Relaxed crystal structures

NbGe5 (P4/mmm), relaxed in r2SCAN:
{"group": "P4/mmm", "cell": {"a": 2.782, "c": 14.695}, "sites": [["Nb", "1a", 0, 0, 0], ["Ge", "1d", 0.5, 0.5, 0.5], ["Ge", "2h", 0.5, 0.5, 0.1381], ["Ge", "2h", 0.5, 0.5, 0.3138]]}

NbGe5 (I4/mcm), relaxed in r2SCAN:
{"group": "I4/mcm", "cell": {"a": 6.681, "c": 10.126}, "sites": [["Nb", "4a", 0, 0, 0.25], ["Ge", "4c", 0, 0, 0], ["Ge", "16l", 0.1414, 0.6414, 0.149]]}

NbGe5 (Cmcm), relaxed in r2SCAN:
{"group": "Cmcm", "cell": {"a": 3.709, "b": 33.696, "c": 3.796}, "sites": [["Nb", "4c", 0, 0.3092, 0.25], ["Ge", "4c", 0, 0.7495, 0.25], ["Ge", "4c", 0, 0.1631, 0.25], ["Ge", "4c", 0, 0.6126, 0.25], ["Ge", "4c", 0, 0.4328, 0.25], ["Ge", "4c", 0, 0.9779, 0.25]]}

NbGe5 (P2/c), relaxed in r2SCAN:
{"group": "P2/c", "cell": {"a": 5.163, "b": 32.318, "c": 8.471, "beta": 88.96}, "sites": [["Nb", "4g", 0.7475, 0.0349, -0.0011], ["Ge", "4g", 0.7406, 0.0357, 0.3316], ["Ge", "4g", 0.7639, 0.0342, 0.6663], ["Nb", "2e", 0, 0.1064, 0.25], ["Nb", "2f", 0.5, 0.8983, 0.25], ["Ge", "4g", 0.0007, 0.1043, 0.5893], ["Ge", "4g", 0.4979, 0.1041, 0.0836], ["Nb", "4g", 0.7602, 0.1703, 0.5016], ["Ge", "4g", 0.7165, 0.1777, 0.1658], ["Ge", "4g", 0.7375, 0.1735, 0.845], ["Ge", "4g", 0.9059, 0.2465, 0.1221], ["Ge", "4g", 0.8389, 0.2428, 0.6443], ["Ge", "4g", 0.6171, 0.3074, 0.1184], ["Ge", "4g", 0.6288, 0.3102, 0.6274], ["Ge", "4g", 0.8713, 0.3718, 0.1277], ["Ge", "4g", 0.8823, 0.3734, 0.6241], ["Ge", "4g", 0.623, 0.4362, 0.1247], ["Ge", "4g", 0.6226, 0.4366, 0.6236], ["Ge", "4g", 0.8774, 0.4998, 0.1257]]}

NbGe5 (Pmma), relaxed in r2SCAN:
{"group": "Pmma", "cell": {"a": 4.006, "b": 3.821, "c": 15.093}, "sites": [["Nb", "2e", 0.25, 0, 0.0954], ["Ge", "2f", 0.25, 0.5, 0.9424], ["Ge", "2f", 0.25, 0.5, 0.234], ["Ge", "2e", 0.25, 0, 0.7836], ["Ge", "2f", 0.25, 0.5, 0.6551], ["Ge", "2e", 0.25, 0, 0.5476]]}

NbGe5 (P-1), relaxed in r2SCAN:
{"group": "P-1", "cell": {"a": 5.155, "b": 6.062, "c": 45.091, "alpha": 89.47, "beta": 92.43, "gamma": 89.86}, "sites": [["Nb", "2i", 0.144, 0.9948, 0.0348], ["Nb", "2i", 0.3826, 0.4968, 0.0347], ["Nb", "2i", 0.6704, 0.4826, 0.1049], ["Nb", "2i", 0.9095, 0.9847, 0.1033], ["Nb", "2i", 0.2241, 0.9643, 0.1748], ["Nb", "2i", 0.4375, 0.4808, 0.1704], ["Ge", "2i", 0.633, 0.8388, 0.0125], ["Ge", "2i", 0.8776, 0.3374, 0.0125], ["Ge", "2i", 0.646, 0.1538, 0.0572], ["Ge", "2i", 0.8943, 0.6529, 0.0574], ["Ge", "2i", 0.1608, 0.3296, 0.0826], ["Ge", "2i", 0.4056, 0.8271, 0.0823], ["Ge", "2i", 0.1668, 0.6449, 0.1268], ["Ge", "2i", 0.4264, 0.1384, 0.1268], ["Ge", "2i", 0.7071, 0.8239, 0.154], ["Ge", "2i", 0.9342, 0.3104, 0.1539], ["Ge", "2i", 0.6679, 0.1415, 0.1972], ["Ge", "2i", 0.9542, 0.6049, 0.1961], ["Ge", "2i", 0.0716, 0.0971, 0.2286], ["Ge", "2i", 0.502, 0.7083, 0.2228], ["Ge", "2i", 0.2872, 0.4082, 0.2553], ["Ge", "2i", 0.791, 0.8898, 0.2612], ["Ge", "2i", 0.5445, 0.1542, 0.29], ["Ge", "2i", 0.0484, 0.6277, 0.2914], ["Ge", "2i", 0.8101, 0.3836, 0.3239], ["Ge", "2i", 0.3076, 0.892, 0.3218], ["Ge", "2i", 0.0721, 0.1309, 0.3554], ["Ge", "2i", 0.5702, 0.6399, 0.3546], ["Ge", "2i", 0.3336, 0.3843, 0.3869], ["Ge", "2i", 0.8323, 0.8817, 0.3875], ["Ge", "2i", 0.5947, 0.1322, 0.4194], ["Ge", "2i", 0.0952, 0.6293, 0.4195], ["Ge", "2i", 0.8571, 0.378, 0.4517], ["Ge", "2i", 0.3568, 0.8787, 0.4515], ["Ge", "2i", 0.1192, 0.1258, 0.4839], ["Ge", "2i", 0.6187, 0.6265, 0.4839]]}

NbGe5 (P-1), relaxed in r2SCAN:
{"group": "P-1", "cell": {"a": 5.162, "b": 5.982, "c": 46.203, "alpha": 87.92, "beta": 91.46, "gamma": 90.24}, "sites": [["Nb", "2i", 0.1413, 0.988, 0.0341], ["Nb", "2i", 0.374, 0.4876, 0.0342], ["Nb", "2i", 0.6559, 0.4617, 0.102], ["Nb", "2i", 0.8897, 0.961, 0.102], ["Nb", "2i", 0.1784, 0.9365, 0.1699], ["Nb", "2i", 0.3888, 0.4385, 0.1709], ["Ge", "2i", 0.6308, 0.8349, 0.0122], ["Ge", "2i", 0.8749, 0.3344, 0.0122], ["Ge", "2i", 0.6392, 0.1411, 0.0562], ["Ge", "2i", 0.8863, 0.6404, 0.0562], ["Ge", "2i", 0.1474, 0.3101, 0.0808], ["Ge", "2i", 0.3892, 0.8101, 0.0808], ["Ge", "2i", 0.1525, 0.613, 0.1248], ["Ge", "2i", 0.405, 0.1127, 0.1248], ["Ge", "2i", 0.6692, 0.7784, 0.1494], ["Ge", "2i", 0.8983, 0.2811, 0.1493], ["Ge", "2i", 0.6651, 0.0944, 0.1946], ["Ge", "2i", 0.918, 0.5902, 0.1955], ["Ge", "2i", 0.1053, 0.2013, 0.2155], ["Ge", "2i", 0.4871, 0.7197, 0.2158], ["Ge", "2i", 0.6541, 0.7772, 0.2658], ["Ge", "2i", 0.9934, 0.1038, 0.266], ["Ge", "2i", 0.3312, 0.9323, 0.2973], ["Ge", "2i", 0.8284, 0.432, 0.2926], ["Ge", "2i", 0.0935, 0.6574, 0.3267], ["Ge", "2i", 0.5789, 0.1905, 0.3269], ["Ge", "2i", 0.3429, 0.4144, 0.3601], ["Ge", "2i", 0.843, 0.9153, 0.3563], ["Ge", "2i", 0.0963, 0.149, 0.3898], ["Ge", "2i", 0.6041, 0.6628, 0.3897], ["Ge", "2i", 0.3576, 0.8967, 0.4215], ["Ge", "2i", 0.8569, 0.3973, 0.4209], ["Ge", "2i", 0.1153, 0.6358, 0.4528], ["Ge", "2i", 0.6134, 0.1406, 0.4527], ["Ge", "2i", 0.3709, 0.3784, 0.4845], ["Ge", "2i", 0.872, 0.8804, 0.4839]]}

NbGe5 (P-1), relaxed in r2SCAN:
{"group": "P-1", "cell": {"a": 5.086, "b": 5.963, "c": 48.507, "alpha": 88.15, "beta": 91.5, "gamma": 90.25}, "sites": [["Nb", "2i", 0.1417, 0.9881, 0.0327], ["Nb", "2i", 0.3745, 0.4877, 0.0327], ["Nb", "2i", 0.6574, 0.4626, 0.0977], ["Nb", "2i", 0.8907, 0.9618, 0.0976], ["Nb", "2i", 0.1811, 0.9375, 0.1627], ["Nb", "2i", 0.3901, 0.4397, 0.1638], ["Ge", "2i", 0.632, 0.8364, 0.0118], ["Ge", "2i", 0.874, 0.336, 0.0118], ["Ge", "2i", 0.6408, 0.1398, 0.0537], ["Ge", "2i", 0.8861, 0.6393, 0.0537], ["Ge", "2i", 0.149, 0.3118, 0.0775], ["Ge", "2i", 0.3893, 0.8118, 0.0775], ["Ge", "2i", 0.1552, 0.6127, 0.1195], ["Ge", "2i", 0.4052, 0.1123, 0.1194], ["Ge", "2i", 0.6718, 0.7806, 0.1431], ["Ge", "2i", 0.8991, 0.2836, 0.143], ["Ge", "2i", 0.6705, 0.0951, 0.1861], ["Ge", "2i", 0.9165, 0.5905, 0.1871], ["Ge", "2i", 0.1143, 0.2029, 0.2064], ["Ge", "2i", 0.4815, 0.7254, 0.2067], ["Ge", "2i", 0.9942, 0.1007, 0.2541], ["Ge", "2i", 0.6563, 0.7902, 0.2539], ["Ge", "2i", 0.8289, 0.4385, 0.277], ["Ge", "2i", 0.3335, 0.9378, 0.2861], ["Ge", "2i", 0.1717, 0.5841, 0.3085], ["Ge", "2i", 0.5014, 0.2801, 0.3086], ["Ge", "2i", 0.0143, 0.5733, 0.3558], ["Ge", "2i", 0.6839, 0.2687, 0.3558], ["Ge", "2i", 0.8566, 0.9164, 0.3781], ["Ge", "2i", 0.3559, 0.4113, 0.3874], ["Ge", "2i", 0.1964, 0.0601, 0.4106], ["Ge", "2i", 0.526, 0.7549, 0.4091], ["Ge", "2i", 0.0454, 0.0469, 0.4586], ["Ge", "2i", 0.7151, 0.7291, 0.4557], ["Ge", "2i", 0.8684, 0.3908, 0.4822], ["Ge", "2i", 0.3898, 0.857, 0.487]]}

NbGe5 (P2), relaxed in r2SCAN:
{"group": "P2", "cell": {"a": 9.856, "b": 21.33, "c": 6.795, "beta": 90.1}, "sites": [["Nb", "2e", 0.2523, 0, 0.0106], ["Nb", "2e", 0.379, 0.1014, 0.3382], ["Nb", "2e", 0.8749, 0.0983, 0.335], ["Nb", "1a", 0, 0.1991, 0], ["Nb", "1c", 0.5, 0.2018, 0], ["Nb", "2e", 0.1203, 0.3021, 0.3532], ["Nb", "2e", 0.6308, 0.2991, 0.3348], ["Ge", "1a", 0, 0.9444, 0], ["Ge", "1c", 0.5, 0.9487, 0], ["Ge", "2e", 0.3799, 0.9628, 0.3476], ["Ge", "2e", 0.8699, 0.9626, 0.3274], ["Ge", "2e", 0.1199, 0.03, 0.3368], ["Ge", "2e", 0.6237, 0.0303, 0.3285], ["Ge", "1a", 0, 0.0689, 0], ["Ge", "1c", 0.5, 0.0735, 0], ["Ge", "2e", 0.2491, 0.1384, 0.0033], ["Ge", "2e", 0.1287, 0.1695, 0.3388], ["Ge", "2e", 0.6282, 0.17, 0.3336], ["Ge", "2e", 0.3696, 0.2361, 0.3288], ["Ge", "2e", 0.8765, 0.2368, 0.3229], ["Ge", "2e", 0.2377, 0.2771, 0.0072], ["Ge", "1a", 0, 0.3988, 0], ["Ge", "1c", 0.5, 0.3298, 0], ["Ge", "2e", 0.4051, 0.3766, 0.3462], ["Ge", "2e", 0.8504, 0.3771, 0.3226], ["Ge", "2e", 0.1233, 0.4804, 0.5049], ["Ge", "2e", 0.4283, 0.4747, 0.1552], ["Ge", "2e", 0.8245, 0.4797, 0.8533], ["Ge", "2e", 0.1223, 0.5815, 0.0026], ["Ge", "2e", 0.4661, 0.5676, 0.673], ["Ge", "2e", 0.7854, 0.5735, 0.3297], ["Ge", "2e", 0.1258, 0.668, 0.5014], ["Ge", "2e", 0.4578, 0.6647, 0.1681], ["Ge", "2e", 0.7888, 0.674, 0.8332], ["Ge", "2e", 0.1241, 0.7684, 0.0018], ["Ge", "2e", 0.4496, 0.7564, 0.664], ["Ge", "2e", 0.7969, 0.7652, 0.3377], ["Ge", "2e", 0.1235, 0.8599, 0.4898], ["Ge", "2e", 0.448, 0.8488, 0.1855], ["Ge", "2e", 0.7993, 0.8702, 0.8566]]}

NbGe5 (P1), relaxed in r2SCAN:
{"group": "P1", "cell": {"a": 6.206, "b": 4.985, "c": 7.705, "alpha": 91.64, "beta": 97.15, "gamma": 90.34}, "sites": [["Nb", "1a", 0, 0.875, 0], ["Nb", "1a", 0.4848, 0.0784, -0.0341], ["Ge", "1a", 0.1933, 0.3134, 0.1633], ["Ge", "1a", 0.67, 0.7381, 0.1906], ["Ge", "1a", 0.8237, 0.3764, 0.97], ["Ge", "1a", 0.3276, 0.5774, 0.9058], ["Ge", "1a", 0.1106, 0.7232, 0.3455], ["Ge", "1a", 0.5918, 0.2537, 0.3148], ["Ge", "1a", 0.6905, 0.7616, 0.7315], ["Ge", "1a", 0.1194, 0.1673, 0.7304], ["Ge", "1a", 0.3914, 0.0075, 0.5358], ["Ge", "1a", 0.8833, 0.467, 0.5307]]}

NbGe5 (P-1), no spin, relaxed in r2SCAN:
{"group": "P-1", "cell": {"a": 5.161, "b": 5.967, "c": 31.22, "alpha": 87.13, "beta": 87.67, "gamma": 90.21}, "sites": [["Nb", "2i", 0.1197, 0.9823, 0.05], ["Nb", "2i", 0.3549, 0.4816, 0.0501], ["Nb", "2i", 0.6084, 0.449, 0.1505], ["Nb", "2i", 0.8199, 0.9476, 0.1498], ["Ge", "2i", 0.6233, 0.8336, 0.0186], ["Ge", "2i", 0.8674, 0.333, 0.0185], ["Ge", "2i", 0.6013, 0.1283, 0.0832], ["Ge", "2i", 0.856, 0.6282, 0.0831], ["Ge", "2i", 0.1087, 0.2967, 0.121], ["Ge", "2i", 0.3294, 0.794, 0.121], ["Ge", "2i", 0.0568, 0.6053, 0.191], ["Ge", "2i", 0.3499, 0.1062, 0.1895], ["Ge", "2i", 0.495, 0.717, 0.2168], ["Ge", "2i", 0.903, 0.2048, 0.2169], ["Ge", "2i", 0.5217, 0.7632, 0.2941], ["Ge", "2i", 0.8299, 0.0975, 0.2937], ["Ge", "2i", 0.1654, 0.9198, 0.3369], ["Ge", "2i", 0.6637, 0.4178, 0.3352], ["Ge", "2i", 0.917, 0.6433, 0.3829], ["Ge", "2i", 0.3905, 0.1684, 0.3839], ["Ge", "2i", 0.1391, 0.3949, 0.4329], ["Ge", "2i", 0.6447, 0.8925, 0.4271], ["Ge", "2i", 0.8748, 0.1256, 0.4766], ["Ge", "2i", 0.3868, 0.6367, 0.4768]]}

NbGe5 (P21/c), relaxed in r2SCAN:
{"group": "P2_1/c", "cell": {"a": 52.88, "b": 3.844, "c": 7.059, "beta": 91.19}, "sites": [["Nb", "4e", 0.027, 0.2498, 0.0043], ["Nb", "4e", 0.0799, 0.2512, 0.2628], ["Nb", "4e", 0.1575, 0.7373, 0.5298], ["Ge", "4e", 0.0184, 0.7499, 0.2531], ["Ge", "4e", 0.0639, 0.7497, 0.0106], ["Ge", "4e", 0.1179, 0.7501, 0.2698], ["Ge", "4e", 0.1192, 0.2496, 0.5195], ["Ge", "4e", 0.1713, 0.2383, 0.2793], ["Ge", "4e", 0.2096, 0.5662, 0.5811], ["Ge", "4e", 0.2277, 0.0498, 0.7621], ["Ge", "4e", 0.2741, 0.02, 0.7734], ["Ge", "4e", 0.29, 0.5163, 0.9486], ["Ge", "4e", 0.3364, 0.5071, 0.9561], ["Ge", "4e", 0.3523, 0.0055, 0.131], ["Ge", "4e", 0.3987, 0.0024, 0.1388], ["Ge", "4e", 0.4145, 0.5019, 0.3137], ["Ge", "4e", 0.4609, 0.5007, 0.3213], ["Ge", "4e", 0.4768, 0.0004, 0.4962]]}
